Relaxed structures: amorphous SiO2/HfO2 with an oxide layer of 75% B and 25% Na

Each slab has the added oxide between SiO2 below and HfO2 above. Learned potentials melted, quenched and relaxed it. DFT then relaxed only its middle, for up to 12 steps.

A slab (B6Hf24Na2O106Si24), relaxed in r2SCAN:
162
Lattice="10.5 0 0 0 10.5 0 0 0 29" pbc="T T F"
O 0.8 4.905 5.444
O 2.121 7.28 5.428
O 3.674 9.359 5.734
O 4.831 1.484 5.838
O 0.813 2.128 5.79
O 10.127 7.461 5.799
O 3.021 3.514 5.905
Si 0.868 6.426 6.012
O 6.137 9.443 6.069
Si 1.425 3.586 6.193
O 0.05 10.174 6.202
Si 4.831 10.38 6.312
Si 3.241 7.932 6.4
Si 4.372 2.923 6.594
O 5.405 4.219 6.578
O 4.287 6.705 6.585
O 6.742 6.724 6.821
Si 9.913 8.779 6.753
Si 0.687 0.964 6.94
O 8.355 8.876 6.983
Si 6.857 8.357 7.065
Si 5.452 5.758 7.191
O 1.055 6.288 7.631
O 2.126 0.716 7.682
O 1.073 3.748 7.768
O 2.691 8.242 7.918
O 4.603 10.493 7.904
O 4.023 2.496 8.137
O 10.264 1.556 8.163
O 0.096 8.623 8.215
Si 3.498 0.993 8.535
Si 1.317 7.613 8.521
O 6.269 8.581 8.551
O 5.309 5.519 8.798
Si 0.381 2.865 8.922
O 9.765 3.735 9.736
O 6.652 0.701 9.79
Si 6.519 9.553 9.825
O 3.546 0.687 10.126
O 1.451 2.366 10.064
O 6.304 3.358 10.065
O 1.292 7.254 10.083
Si 5.77 4.892 10.187
O 7.952 9.025 10.328
O 6.959 5.878 10.683
Si 6.783 1.982 10.792
O 5.241 9.231 10.764
O 4.525 4.989 11.189
Si 3.885 9.995 11.197
O 8.325 2.208 11.266
Si 9.343 3.452 11.289
O 2.62 9.033 11.274
O 10.404 9.179 11.292
Si 1.222 8.26 11.365
Si 8.856 8.871 11.641
Si 1.594 2.362 11.71
O 5.92 1.788 12.138
O 0.202 3.159 12.139
O 8.755 4.735 12.108
Si 7.762 6.046 12.063
O 8.754 7.312 12.105
O 2.904 3.212 12.167
O 1.685 1.009 12.533
Si 3.721 4.553 12.509
O 8.257 9.89 12.711
O 4.189 10.457 12.726
O 2.531 5.613 12.793
O 1.169 7.437 12.752
Na 0.261 5.133 13.255
O 6.729 6.188 13.285
B 2.317 6.87 13.316
Si 5.363 0.94 13.41
O 4.731 4.532 13.759
B 7.794 10.072 13.998
O 6.53 0.096 14.123
O 2.992 7.417 14.302
Hf 2.583 0.688 14.384
O 4.422 1.715 14.431
Si 5.983 5.312 14.446
O 1.24 9.654 14.89
O 7.106 4.3 14.963
O 8.568 9.749 15.044
O 1.741 2.014 15.499
O 0.316 4.697 15.531
O 5.476 6.269 15.65
O 3.663 9.934 15.67
B 0.493 5.896 15.89
Hf 2.587 8.411 16.018
O 0.681 7.119 16.111
Hf 10.203 9.923 16.187
O 7.171 1.778 16.426
Na 4.848 1.138 16.709
O 9.813 1.225 16.723
Hf 7.481 3.672 16.78
B 4.907 6.604 16.841
Hf 0.676 2.807 16.977
O 3.575 6.791 17.049
O 1.347 9.386 17.496
O 7.882 5.757 17.631
O 9.423 3.737 17.707
O 5.812 4.014 17.684
O 9.032 9.346 17.737
O 2.028 4.27 17.835
O 6.112 9.998 17.762
Hf 7.748 0.548 17.856
O 5.739 6.992 17.921
B 7.067 6.626 18.249
O 1.26 1.879 18.582
B 1.423 8.963 18.826
Hf 2.248 5.918 19.039
O 10.147 6.795 18.976
O 2.214 7.879 19.049
O 7.351 2.054 19.076
Hf 9.287 5.018 19.235
O 4.226 2.195 19.255
O 7.463 7.349 19.345
Hf 5.798 8.937 19.405
Hf 2.508 2.995 19.54
Hf 5.904 3.25 19.502
Hf 9.241 8.486 19.534
O 0.549 9.487 19.761
O 3.745 4.872 19.87
O 7.613 9.874 19.933
O 7.494 4.648 20.009
O 0.774 4.706 19.967
O 4.252 9.806 20.003
O 2.334 3.385 21.601
O 5.831 3.387 21.603
O 9.333 3.382 21.605
O 2.333 8.633 21.617
O 5.832 8.635 21.617
O 9.332 8.631 21.616
O 2.334 0.659 21.804
O 5.836 0.66 21.806
O 9.334 0.654 21.809
O 2.333 5.912 21.802
O 5.839 5.911 21.807
O 9.336 5.91 21.802
Hf 0.584 4.797 22.087
Hf 4.085 4.799 22.087
Hf 7.586 4.797 22.09
Hf 0.585 10.045 22.1
Hf 4.084 10.047 22.1
Hf 7.583 10.045 22.102
Hf 2.335 2.136 23.186
Hf 5.835 2.135 23.188
Hf 9.335 2.131 23.189
Hf 2.335 7.378 23.196
Hf 5.836 7.38 23.198
Hf 9.336 7.378 23.196
O 0.585 0.987 23.619
O 4.085 0.988 23.617
O 7.585 0.986 23.622
O 0.587 3.426 23.558
O 4.081 3.428 23.558
O 7.58 3.424 23.56
O 0.584 6.231 23.618
O 4.084 6.232 23.616
O 7.59 6.231 23.62
O 0.585 8.673 23.572
O 4.083 8.673 23.572
O 7.58 8.671 23.574

A slab (B6Hf24Na2O106Si24), relaxed in r2SCAN:
162
Lattice="10.5 0 0 0 10.5 0 0 0 28" pbc="T T F"
O 8.537 1.519 5.031
O 7.318 6.586 5.133
O 7.627 9.33 5.067
O 8.149 4.062 5.306
O 9.685 7.836 5.263
O 0.241 3.421 5.374
O 1.026 5.926 5.537
Si 9.214 2.897 5.69
O 5.529 4.662 5.678
Si 8.112 7.9 5.697
Si 7.677 0.293 5.762
O 2.837 4.144 5.925
Si 7.079 5.138 5.867
Si 0.442 7.311 6.116
O 6.146 0.677 6.195
Si 1.261 4.443 6.175
O 1.574 8.473 6.382
Si 4.309 4.074 6.604
O 4.557 2.524 6.916
O 8.451 0.153 7.179
O 9.367 2.627 7.288
O 7.882 7.853 7.318
Si 5.653 1.527 7.514
O 7.405 5.312 7.459
O 10.353 6.924 7.567
O 3.285 7.091 7.679
O 0.984 4.418 7.795
Si 2.449 8.462 7.765
Si 8.473 1.536 8.048
O 4.376 4.827 8.038
O 7.002 2.208 8.118
O 3.362 9.729 8.113
Si 7.291 6.694 8.307
O 2.12 1.835 8.429
O 5.745 7.101 8.456
Si 4.351 6.326 8.614
O 4.821 1.005 8.81
Si 3.229 0.667 8.927
Si 1.597 3.332 8.96
Si 0.149 7.412 9.082
O 1.497 8.285 9.066
O 9.038 1.311 9.558
O 9.577 8.439 9.724
O 2.911 3.795 9.821
O 7.871 6.562 9.79
O 0.102 6.095 9.963
O 0.414 3.472 10.082
O 3.879 6.186 10.168
O 2.804 0.388 10.441
Si 8.345 7.895 10.587
O 7.181 9.012 10.568
Si 0.307 4.856 10.969
Si 3.181 4.933 10.953
Si 8.906 1.095 11.146
O 7.346 0.945 11.557
O 1.748 5.218 11.63
B 2.348 0.07 11.667
O 9.742 10.268 11.72
Si 6.746 9.964 11.805
O 5.172 10.115 11.912
O 9.671 4.807 12.075
O 8.598 7.457 12.14
O 4.097 4.489 12.204
O 9.626 2.044 12.298
O 2.747 9.419 12.304
O 1.539 0.938 12.353
Si 0.014 0.744 12.82
Si 4.189 9.49 13.033
O 7.31 9.228 13.159
B 7.911 8.008 13.252
O 4.758 8.018 13.413
Si 3.977 4.425 13.831
Hf 9.249 5.68 13.773
O 0.417 6.795 13.903
O 4.707 3.03 14.237
O 7.839 4.336 14.314
O 7.917 7.172 14.297
O 4.178 10.448 14.309
O 10.306 0.278 14.363
O 4.959 5.627 14.426
O 2.541 4.702 14.491
Hf 6.591 2.972 14.84
Si 4.596 7.175 14.778
O 7.028 1.046 15.016
Hf 1.462 6.178 15.329
O 3.08 7.475 15.322
O 1.745 1.094 15.42
B 0.615 0.381 15.481
O 10.179 5.046 15.697
B 6.79 10.498 15.813
Na 6.945 5.898 15.936
Hf 3.593 0.836 15.967
O 7.861 9.597 15.986
O 5.437 7.571 16.114
O 6.315 3.567 16.624
O 5.668 10.425 16.63
O 9.479 2.406 16.7
O 0.232 10.283 16.695
O 3.695 2.553 16.962
O 0.742 7.313 17
O 8.78 7.588 17.03
B 8.112 8.763 17.069
O 3.006 9.823 17.139
Hf 3.853 7.969 17.433
Hf 9.904 4.17 17.465
Hf 9.075 0.753 17.575
O 3.106 6.139 17.615
B 9.994 7.382 17.83
O 1.31 4.205 18.324
O 7.845 9.34 18.275
O 7.36 1.378 18.411
O 9.965 6.034 18.443
O 8.118 4.245 18.515
Hf 6.419 3.19 18.568
Hf 1.386 9.997 18.613
Hf 3.015 2.98 18.698
Hf 1.536 6.463 18.748
Hf 6.03 10.259 18.696
O 5.144 8.431 18.93
O 2.264 1.199 18.955
Na 7.677 6.548 19.023
O 2.447 8.247 19.03
O 10.313 8.287 18.96
O 10.167 0.841 19.121
O 4.733 4.251 19.125
O 4.936 1.379 19.153
O 0.99 2.936 20.786
O 6.237 2.941 20.765
O 0.988 6.441 20.789
O 6.236 6.445 20.768
O 0.99 9.943 20.787
O 6.235 9.952 20.764
O 3.708 2.943 20.969
O 8.963 2.938 20.973
O 3.706 6.445 20.965
O 8.963 6.442 20.976
O 3.706 9.944 20.967
O 8.962 9.941 20.971
Hf 4.825 1.194 21.248
Hf 4.824 4.694 21.249
Hf 4.823 8.196 21.247
Hf 10.08 1.19 21.268
Hf 10.077 4.689 21.27
Hf 10.079 8.192 21.27
Hf 2.244 2.94 22.368
Hf 7.485 2.939 22.354
Hf 2.245 6.442 22.368
Hf 7.486 6.442 22.355
Hf 2.245 9.942 22.369
Hf 7.486 9.943 22.352
O 0.949 1.194 22.745
O 6.193 1.198 22.724
O 0.948 4.691 22.745
O 6.192 4.696 22.722
O 0.949 8.193 22.745
O 6.193 8.201 22.718
O 3.394 1.191 22.785
O 8.635 1.189 22.787
O 3.392 4.694 22.783
O 8.632 4.689 22.786
O 3.393 8.192 22.784
O 8.633 8.193 22.788

A slab (B6Hf24Na2O106Si24), relaxed in r2SCAN:
162
Lattice="10.5 0 0 0 10.5 0 0 0 28" pbc="T T F"
O 0.289 7.352 5.126
O 8.168 8.371 5.125
O 7.539 0.433 5.285
O 8.546 5.795 5.334
O 2.95 8.216 5.331
O 5.524 9.154 5.256
O 7.878 3.098 5.66
Si 9.219 7.242 5.659
Si 7.068 9.426 5.726
O 3.415 0.221 5.987
O 10.325 4.081 6.031
Si 4.06 9.236 5.986
O 9.895 1.526 6.053
Si 1.636 7.568 6.053
Si 8.265 1.59 6.162
O 1.94 2.366 6.18
Si 8.732 4.411 6.153
Si 0.412 2.685 6.596
O 2.099 6.208 6.826
Si 2.875 1.327 7.031
O 1.203 8.597 7.243
O 9.375 7.399 7.277
O 7.112 9.356 7.358
O 4.313 8.902 7.537
O 7.849 1.303 7.741
O 4.19 2.051 7.677
O 8.316 4.594 7.697
Si 10.303 8.498 8.04
O 9.588 9.929 7.99
O 1.874 0.763 8.221
O 0.317 2.795 8.225
O 5.764 4.244 8.226
O 3.12 4.274 8.251
Si 2.657 5.803 8.3
Si 8.041 10.284 8.326
Si 4.426 3.384 8.579
O 3.954 6.67 8.756
Si 7.222 4.436 8.879
Si 4.438 8.184 8.965
Si 0.998 1.708 9.253
O 1.526 5.92 9.424
O 5.971 8.148 9.424
O 0.207 8.232 9.577
O 7.02 5.785 9.742
O 9.507 6.062 9.936
O 7.692 10.045 9.864
O 7.664 3.334 10.014
O 4.524 3.042 10.152
Si 0.415 6.76 10.2
O 3.658 8.976 10.162
O 0.007 0.95 10.33
O 1.981 2.499 10.273
Si 6.827 8.861 10.571
Si 8.15 6.234 10.788
Si 3.388 2.356 11.074
O 7.796 7.748 11.249
O 3.829 0.838 11.301
Si 4.188 9.782 11.485
Si 7.983 3.534 11.607
O 5.816 9.579 11.603
O 0.687 6.782 11.758
Si 10.077 1.156 11.907
O 8.364 5.089 11.921
O 9.276 2.597 11.965
O 8.955 10.493 12.327
O 3.136 3.198 12.418
O 6.736 3.184 12.578
Na 0.809 3.646 12.64
O 3.566 9.286 12.86
O 0.703 1.168 13.038
Si 1.244 6.557 13.244
O 2.843 6.48 13.251
B 5.995 4.082 13.374
O 6.152 5.408 13.389
B 8.156 10.444 13.351
Si 3.461 3.096 14.043
O 0.382 5.421 13.995
O 8.628 7.605 13.99
O 1.089 7.963 14.096
O 5.051 3.433 14.165
O 7.366 10.471 14.29
Hf 3.229 8.124 14.375
O 3.205 1.574 14.515
O 2.494 4.093 14.797
Hf 7.218 6.444 14.792
Na 5.709 1.357 14.878
O 5.186 7.518 14.86
Hf 1.296 0.971 15.129
O 7.734 4.637 15.351
Hf 9.971 8.073 15.368
O 0.325 2.605 15.526
O 10.489 9.985 15.58
Hf 0.799 4.526 15.827
O 2.824 9.563 15.809
B 4.712 6.71 15.89
O 3.375 6.665 16.122
O 8.457 7.098 16.437
O 0.531 6.621 16.543
O 5.742 6.153 16.622
O 6.423 2.408 16.862
O 2.249 1.278 17.182
Hf 7.702 3.969 17.186
O 9.614 4.585 17.202
O 2.11 4.441 17.459
Hf 2.819 9.841 17.754
Hf 9.426 6.397 18.106
Hf 2.405 6.46 18.107
O 1.36 8.404 18.145
O 4.029 8.139 18.157
O 9.499 8.799 18.202
B 0.295 9.249 18.438
Hf 5.725 1.646 18.513
Hf 2.28 2.743 18.517
Hf 5.659 7.012 18.501
O 7.286 8.209 18.528
B 8.132 9.252 18.54
O 8.349 2.629 18.684
O 4.272 2.867 18.741
O 7.541 5.464 18.686
O 4.362 0.194 18.781
O 7.743 0.004 18.874
O 4.141 5.689 18.944
O 0.695 10.438 18.905
O 0.294 2.674 18.976
O 0.675 5.868 19.016
B 9.529 2.348 19.267
O 2.422 1.571 20.549
O 5.918 1.568 20.547
O 9.421 1.566 20.547
O 2.414 6.819 20.543
O 5.921 6.817 20.545
O 9.424 6.816 20.545
O 2.42 4.293 20.738
O 5.921 4.291 20.739
O 9.421 4.288 20.734
O 2.421 9.545 20.74
O 5.921 9.541 20.737
O 9.421 9.541 20.736
Hf 0.672 0.161 21.03
Hf 4.172 0.162 21.031
Hf 7.671 0.159 21.029
Hf 0.67 5.411 21.027
Hf 4.17 5.409 21.026
Hf 7.672 5.408 21.027
Hf 2.42 2.825 22.131
Hf 5.92 2.824 22.13
Hf 9.421 2.824 22.129
Hf 2.419 8.073 22.128
Hf 5.92 8.074 22.127
Hf 9.421 8.073 22.128
O 0.671 1.533 22.503
O 4.171 1.534 22.504
O 7.67 1.532 22.499
O 0.67 6.782 22.501
O 4.167 6.784 22.494
O 7.672 6.782 22.497
O 0.668 3.975 22.556
O 4.17 3.975 22.556
O 7.672 3.974 22.557
O 0.669 9.224 22.557
O 4.171 9.224 22.557
O 7.67 9.223 22.556

A slab (B6Hf24Na2O106Si24), relaxed in r2SCAN:
162
Lattice="10.5 0 0 0 10.5 0 0 0 29" pbc="T T F"
O 8.62 4.161 5.465
O 0.747 5.16 5.623
O 5.714 4.137 5.657
O 2.702 7.331 5.75
O 5.277 7.773 5.936
O 3.892 2.138 6.085
Si 7.195 4.681 6.135
O 7.341 6.293 6.074
Si 10.064 4.243 6.284
Si 2.022 5.938 6.339
O 3.81 9.864 6.262
O 3.202 4.806 6.373
Si 4.367 3.67 6.507
Si 3.845 8.242 6.504
O 0.061 2.708 6.633
O 7.486 8.92 6.722
Si 6.628 7.547 6.79
O 9.301 0.423 6.903
Si 3.911 0.792 7.043
O 9.757 8.275 7.636
Si 8.727 9.537 7.554
O 7.202 4.192 7.673
O 9.688 4.899 7.736
O 1.394 6.51 7.722
Si 9.943 1.676 7.758
O 5.21 1.019 8.039
O 2.667 0.768 8.053
O 4.679 3.568 8.097
O 3.847 7.892 8.108
O 6.277 7.185 8.357
Si 0.535 7.675 8.443
Si 8.517 4.153 8.593
O 8.979 2.593 8.709
O 1.433 8.998 8.686
O 0.371 0.977 8.889
Si 5.148 2.332 9.025
O 8.257 10.079 9.004
Si 1.675 0.043 9.09
Si 4.896 7.31 9.215
O 6.599 2.638 9.744
O 8.322 5.022 9.915
O 0.245 7.039 9.894
O 4.654 5.915 9.95
O 5.638 0.085 10.205
O 4.137 2.387 10.336
O 4.495 8.397 10.302
Si 7.208 10.069 10.397
O 2.719 10.422 10.423
Si 4.24 9.901 10.815
O 7.874 0.825 11.212
Si 7.163 2.302 11.242
Si 0.845 6.355 11.246
O 2.456 6.184 11.318
Si 8.904 4.792 11.402
O 0.04 4.916 11.396
O 6.965 8.773 11.4
Si 4.064 5.935 11.478
O 8.415 3.254 11.7
Si 4.395 2.877 11.899
Na 9.947 1.544 11.965
O 4.298 4.472 12.063
O 5.921 2.41 12.258
O 8.311 5.902 12.382
O 4.957 6.977 12.361
O 0.439 7.337 12.419
O 4.602 9.644 12.383
Si 5.729 8.421 12.545
O 3.314 2.236 12.873
O 1.09 1.731 13.417
O 10.044 9.48 13.596
B 2.216 2.405 13.69
B 8.447 5.988 13.771
Si 10.386 7.932 13.806
O 6.325 8.367 14.05
O 7.366 0.141 14.312
O 9.02 1.789 14.325
O 9.131 7.035 14.309
O 7.94 4.997 14.507
Hf 0.062 0.513 14.757
O 2.297 3.234 14.81
B 7.882 1.275 14.869
O 1.088 7.697 14.898
O 1.909 9.965 14.925
Si 6.398 9.62 15.132
O 5.316 3.507 15.271
B 1.999 8.629 15.331
O 4.932 10.226 15.288
O 7.277 1.848 15.967
B 1.572 3.072 15.995
Hf 7.114 4.035 15.973
O 2.968 8.383 16.224
O 1.173 1.762 16.286
B 4.486 3.172 16.281
Hf 3.288 0.035 16.447
O 9.735 10.395 16.439
Na 2.864 6.16 16.532
O 4.282 1.851 16.703
O 7.037 9.517 16.672
O 1.346 4.105 16.829
O 4.009 4.163 17.088
O 6.504 5.534 17.126
O 8.598 4.161 17.401
Hf 6.204 0.937 17.63
O 1.675 10.15 17.811
O 4.603 10.102 17.87
Hf 0.037 0.841 17.969
O 9.318 7.609 18.04
O 6.343 2.788 18.302
O 8.352 1.047 18.368
Hf 8.094 6.05 18.403
O 1.379 6.566 18.445
O 4.428 6.732 18.455
Hf 8.224 9.194 18.513
Hf 4.926 4.859 18.683
O 10.451 2.637 18.813
Hf 1.145 4.586 18.777
O 6.928 7.657 18.94
Hf 8.389 3.041 19.046
Hf 1.302 8.463 19.012
Hf 4.965 8.514 19.078
O 10.126 9.815 19.396
O 6.513 10.107 19.415
O 3.026 4.583 19.516
O 9.73 4.981 19.502
O 6.845 4.851 19.576
O 3.062 9.048 19.605
O 4.808 3.41 21.148
O 8.316 3.404 21.15
O 1.309 3.404 21.15
O 1.313 8.653 21.158
O 4.811 8.658 21.155
O 8.32 8.653 21.159
O 4.81 0.683 21.347
O 4.812 5.936 21.343
O 8.313 5.933 21.348
O 1.308 0.681 21.353
O 8.313 0.68 21.352
O 1.311 5.932 21.351
Hf 3.062 4.822 21.631
Hf 6.561 4.823 21.631
Hf 10.062 4.819 21.636
Hf 3.059 10.07 21.64
Hf 6.56 10.071 21.64
Hf 10.062 10.068 21.644
Hf 1.309 2.159 22.738
Hf 4.809 2.159 22.732
Hf 8.31 2.157 22.736
Hf 1.312 7.405 22.742
Hf 4.813 7.406 22.738
Hf 8.315 7.404 22.741
O 3.059 3.454 23.106
O 6.558 3.453 23.102
O 10.06 3.453 23.111
O 3.061 8.702 23.114
O 6.563 8.702 23.111
O 10.065 8.7 23.121
O 3.06 1.014 23.162
O 6.558 1.013 23.16
O 10.058 1.011 23.166
O 3.065 6.259 23.159
O 6.562 6.26 23.159
O 10.061 6.258 23.164

A slab (B6Hf24Na2O106Si24), relaxed in r2SCAN:
162
Lattice="10.5 0 0 0 10.5 0 0 0 28" pbc="T T F"
O 6.755 5.609 5.021
O 3.919 6.022 5.011
O 9.316 6.219 5.029
O 10.026 8.776 5.028
O 8.464 3.611 5.196
O 1.366 6.71 5.194
O 8.96 0.891 5.41
Si 8.218 5.173 5.595
Si 10.4 7.28 5.596
O 2.693 2.35 5.708
Si 5.292 5.45 5.695
O 5.055 3.831 5.762
O 0.951 0.298 5.875
Si 9.948 10.167 5.878
Si 2.692 6.386 6.046
Si 8.991 2.382 6.115
O 4.995 1.237 6.403
Si 4.161 2.634 6.38
O 0.071 2.704 6.387
Si 1.38 1.749 6.474
O 3.12 7.67 6.94
O 5.299 9.043 7.014
O 2.547 5.173 7.139
O 5.401 6.365 7.062
O 8.339 5.241 7.214
O 10.437 7.407 7.226
O 9.418 9.768 7.376
Si 5.199 0.071 7.529
O 8.08 2.36 7.469
Si 4.609 7.704 7.597
O 3.86 3.095 7.902
O 1.715 1.569 8.037
O 6.625 0.3 8.236
Si 9.597 8.398 8.226
O 3.906 0.121 8.507
Si 3.162 4.442 8.467
O 8.208 7.57 8.495
Si 8.342 5.941 8.655
Si 7.58 1.503 8.764
Si 2.501 0.625 9.166
O 4.632 7.709 9.227
O 4.411 5.154 9.253
O 9.804 5.901 9.517
O 2.059 4.336 9.648
O 7.24 5.347 9.616
O 8.736 0.835 9.656
O 9.915 8.831 9.661
O 6.803 2.535 9.77
O 1.727 9.797 9.788
Si 4.548 6.437 10.231
O 2.683 1.453 10.574
Si 0.462 9.315 10.729
O 3.11 6.424 11.042
Si 10.137 6.414 11.047
Si 2.238 4.999 11.133
Si 8.617 0.342 11.241
Si 7.242 5.666 11.211
O 5.77 6.399 11.33
Si 6.913 2.724 11.385
O 0.515 7.808 11.449
O 10.248 0.001 11.545
O 0.737 5.341 11.652
O 8.62 6.427 11.705
O 7.722 9.648 11.664
O 7.268 4.227 11.914
O 8.059 1.75 11.962
O 5.407 2.516 11.951
Si 2.185 1.236 12.105
O 3.184 4.083 12.067
O 0.955 2.228 12.405
Na 2.357 7.881 12.726
O 2.188 10.222 12.728
Si 4.227 3.117 12.851
O 3.332 1.786 13.202
B 0.375 2.588 13.6
Na 7.386 9.22 13.748
O 9.878 1.824 14.118
O 4.752 3.8 14.199
O 0.812 3.712 14.252
O 2.241 6.416 14.355
Hf 2.925 0.05 14.681
O 8.273 7.28 14.778
O 10.428 8.379 14.901
B 9.598 7.309 15.022
O 4.359 7.538 14.97
O 4.854 0.144 15.075
B 3.242 6.76 15.197
O 7.16 0.708 15.327
O 8.141 3.841 15.483
O 2.135 8.946 15.499
O 1.734 1.16 15.647
Hf 8.66 1.976 15.591
Hf 1.333 4.953 15.62
O 10.069 6.093 15.592
B 5.888 0.548 15.879
O 5.967 6.058 15.872
B 5.355 7.312 15.941
B 0.902 8.532 15.901
Hf 4.528 4.378 16.05
Hf 8.017 5.699 16.151
O 2.765 3.499 16.409
O 3.228 5.983 16.366
O 5.681 8.174 16.908
O 9.822 1.355 17.137
O 5.69 0.816 17.19
O 0.442 4.02 17.213
O 0.591 8.199 17.173
Hf 1.479 2.121 17.35
O 5.831 3.771 17.277
O 8.297 7.309 17.678
O 8.318 4.859 17.977
O 2.893 1.212 18.318
Hf 6.645 8.037 18.669
Hf 9.92 8.001 18.766
Hf 4.702 0.845 18.909
O 8.222 9.492 18.904
Hf 6.722 4.1 18.981
Hf 9.917 4.19 18.953
Hf 9.246 0.761 19.061
O 8.301 2.687 19.192
O 0.421 2.416 19.337
O 6.2 6.113 19.343
O 0.071 6.107 19.365
O 5.536 9.569 19.427
O 0.199 9.783 19.409
O 5.587 2.508 19.509
O 4.316 0.829 21.079
O 9.566 0.834 21.077
O 4.32 4.33 21.08
O 9.569 4.335 21.078
O 4.322 7.835 21.082
O 9.573 7.828 21.08
O 1.591 0.829 21.273
O 6.841 0.831 21.276
O 1.595 4.33 21.275
O 6.845 4.331 21.274
O 1.6 7.829 21.273
O 6.847 7.828 21.275
Hf 0.477 2.58 21.56
Hf 5.727 2.581 21.563
Hf 0.479 6.081 21.564
Hf 5.731 6.079 21.564
Hf 0.48 9.578 21.56
Hf 5.728 9.579 21.564
Hf 3.062 0.828 22.662
Hf 8.312 0.83 22.661
Hf 3.062 4.327 22.663
Hf 8.314 4.33 22.663
Hf 3.066 7.829 22.665
Hf 8.316 7.829 22.663
O 4.354 2.579 23.032
O 9.604 2.582 23.029
O 4.357 6.077 23.033
O 9.608 6.08 23.035
O 4.357 9.581 23.037
O 9.606 9.582 23.028
O 1.913 2.577 23.089
O 7.164 2.582 23.09
O 1.916 6.08 23.093
O 7.167 6.079 23.092
O 1.915 9.578 23.089
O 7.166 9.578 23.09

A slab (B6Hf24Na2O106Si24), relaxed in r2SCAN:
162
Lattice="10.5 0 0 0 10.5 0 0 0 29" pbc="T T F"
O 10.09 9.16 5.427
O 9.346 1.275 5.511
O 10.116 6.56 5.497
O 9.196 4.045 5.643
O 2.081 8.043 5.737
Si 0.441 7.893 6.009
O 7.469 5.895 6.177
Si 9.2 10.285 6.203
Si 9.087 5.543 6.288
O 4.703 9.292 6.327
O 7.614 9.796 6.3
Si 9.341 2.633 6.432
O 5.853 1.203 6.493
O 4.55 5.86 6.484
Si 3.198 8.731 6.809
Si 6.062 10.117 6.839
O 5.995 3.833 6.954
Si 6.083 5.442 6.951
O 0.166 2.857 7.334
Si 6.465 2.39 7.437
O 8.076 2.392 7.412
O 2.293 9.936 7.403
O 10.027 10.475 7.608
Si 3.392 6.002 7.685
O 0.282 7.858 7.65
O 1.754 5.787 7.752
O 9.614 5.577 7.865
O 3.493 7.612 7.962
Si 1.002 10.329 8.303
O 6.267 6.156 8.394
Si 0.398 6.431 8.461
O 6.15 9.936 8.455
O 3.85 4.76 8.655
O 1.461 1.271 8.884
Si 0.568 2.601 8.876
O 6.029 2.026 8.954
O 9.635 2.167 9.531
Si 6.17 0.583 9.654
O 0.802 9.495 9.694
O 1.107 3.812 9.753
Si 6.553 5.801 9.969
Na 8.814 8.872 9.955
O 0.428 6.306 10.05
O 7.446 4.444 10.187
Si 3.9 4.501 10.286
O 7.654 0.532 10.377
O 4.876 0.451 10.588
O 3.816 2.912 10.698
O 5.184 5.389 10.716
O 7.278 7.066 10.737
Si 8.963 1.485 10.806
Si 1.14 5.031 10.863
O 2.713 5.342 10.976
O 2.275 0.645 11.188
Si 0.981 10.195 11.193
Si 3.727 1.378 11.326
O 10.055 0.479 11.441
O 8.573 2.668 11.819
Si 7.73 4.048 11.763
O 9.448 7.87 11.945
Si 8.084 6.992 12.238
O 0.575 4.715 12.3
O 8.417 5.396 12.329
O 0.968 9.03 12.282
O 6.418 3.746 12.658
O 4.023 1.297 12.874
B 10.288 8.551 12.858
O 7.385 7.61 13.507
O 9.99 8.769 14.135
Si 6.284 3.919 14.279
Hf 0.692 4.902 14.313
Si 3.516 0.84 14.373
O 5.315 5.13 14.626
O 1.821 6.529 14.566
O 2.502 10.132 14.602
O 7.834 4.086 14.832
O 9.509 5.857 14.752
O 2.763 2.186 14.853
O 4.999 0.453 15.011
O 7.369 1.137 15.012
B 6.053 1.359 15.019
O 5.576 2.662 14.956
O 10.462 3.308 15.031
B 8.337 5.338 15.274
Hf 8.271 7.945 15.412
B 2.549 7.095 15.542
Na 4.76 8.877 15.594
O 2.938 4.338 15.651
Hf 8.964 2.205 15.817
O 3.873 6.764 15.807
O 10.14 0.678 15.936
B 3.009 2.97 15.93
Si 4.339 5.22 15.94
Hf 0.826 9.668 15.854
O 7.603 6.152 16.018
O 2.112 8.051 16.369
O 6.856 8.771 16.384
O 9.833 8.395 16.636
O 3.381 2.439 17.113
O 4.936 4.816 17.333
O 8.354 2.892 17.46
O 1.46 9.947 17.725
O 4.579 9.605 17.841
O 10.3 5.736 17.908
B 2.526 2.437 18.228
O 1.38 3.151 18.167
Hf 6.284 8.302 18.337
Hf 2.908 8.339 18.41
Hf 9.95 7.596 18.487
O 8.014 7.466 18.678
O 4.683 7.104 18.792
O 1.627 6.982 19.026
O 2.834 1.519 19.2
O 6.334 1.567 19.193
Hf 0.938 4.836 19.249
Hf 4.783 0.44 19.444
O 9.694 1.363 19.363
Hf 8.123 2.608 19.418
Hf 4.802 5.122 19.38
Hf 0.836 0.366 19.486
O 3.014 4.399 19.796
O 10.256 9.182 19.777
O 9.768 3.999 19.932
O 6.433 4.145 19.859
O 2.884 9.543 19.93
O 6.192 9.453 19.88
O 1.134 0.212 21.533
O 4.646 0.207 21.537
O 8.146 0.212 21.535
O 1.129 5.46 21.53
O 4.645 5.457 21.532
O 8.133 5.462 21.533
O 1.134 2.936 21.724
O 4.637 2.931 21.721
O 8.135 2.935 21.726
O 1.14 8.187 21.719
O 4.642 8.184 21.725
O 8.141 8.185 21.73
Hf 2.886 4.05 22.011
Hf 6.386 4.054 22.016
Hf 9.884 4.055 22.014
Hf 2.891 9.303 22.016
Hf 6.393 9.302 22.019
Hf 9.89 9.307 22.017
Hf 1.135 1.47 23.115
Hf 4.638 1.469 23.116
Hf 8.137 1.469 23.116
Hf 1.137 6.72 23.11
Hf 4.639 6.716 23.113
Hf 8.139 6.717 23.117
O 2.888 0.178 23.484
O 6.394 0.179 23.488
O 9.89 0.178 23.49
O 2.886 2.619 23.541
O 6.383 2.62 23.545
O 9.885 2.621 23.543
O 2.887 5.427 23.475
O 6.388 5.427 23.489
O 9.884 5.428 23.485
O 2.888 7.867 23.541
O 6.388 7.869 23.547
O 9.893 7.87 23.543
